Relaxed surfaces of Pt7Te13 (P3)

Miller indices refer to the conventional cell with roughly a = 10.6 Å, c = 5.4 Å. A slab's termination, or an adsorbate's site, needn't be the most stable one. Unless it was free, the lattice is the bulk crystal's, which may come from another functional.

A (0001) slab with H added as an adsorbate (HPt14Te26), relaxed in RPBE with the first 20 atoms held:
41
Lattice="10.6275 0 0 -5.3138 9.2037 0 0 0 22.4027" pbc="T T F"
Te 8.395 0.488 5.852
Te 1.539 1.689 5.852
Te 5.314 3.068 5.886
Te -1.467 4.411 5.904
Te 2.228 5.728 5.904
Te 6.007 7.027 5.852
Te -0.761 8.269 5.904
Pt 0.787 3.909 7.239
Pt -2.322 6.567 7.239
Pt 1.534 7.931 7.239
Pt 0 0 7.291
Pt 3.792 1.308 7.303
Pt 7.599 2.63 7.303
Pt 4.55 5.266 7.303
Te 6.087 0.849 8.686
Te -0.749 2.197 8.7
Te 3.006 3.507 8.686
Te 6.848 4.847 8.686
Te 3.785 7.456 8.7
Te -3.036 8.754 8.7
Te 5.464 7.194 14.712
Te 8.243 0.604 15.088
Te 1.461 1.789 15.072
Te 5.241 3.156 15.097
Te 2.094 5.767 15.138
Te -0.794 8.374 15.142
Te -1.526 4.469 15.189
H -3.444 6.872 15.394
Pt 10.503 0.089 16.431
Pt 4.438 5.365 16.449
Pt 3.701 1.393 16.498
Pt 7.504 2.715 16.539
Pt 0.711 3.954 16.519
Pt 1.465 8.008 16.483
Pt -2.199 6.632 16.575
Te 5.962 0.924 17.929
Te 2.975 3.624 17.926
Te 6.756 4.976 17.868
Te 3.682 7.532 17.893
Te -3.144 8.796 17.852
Te -0.819 2.257 17.952
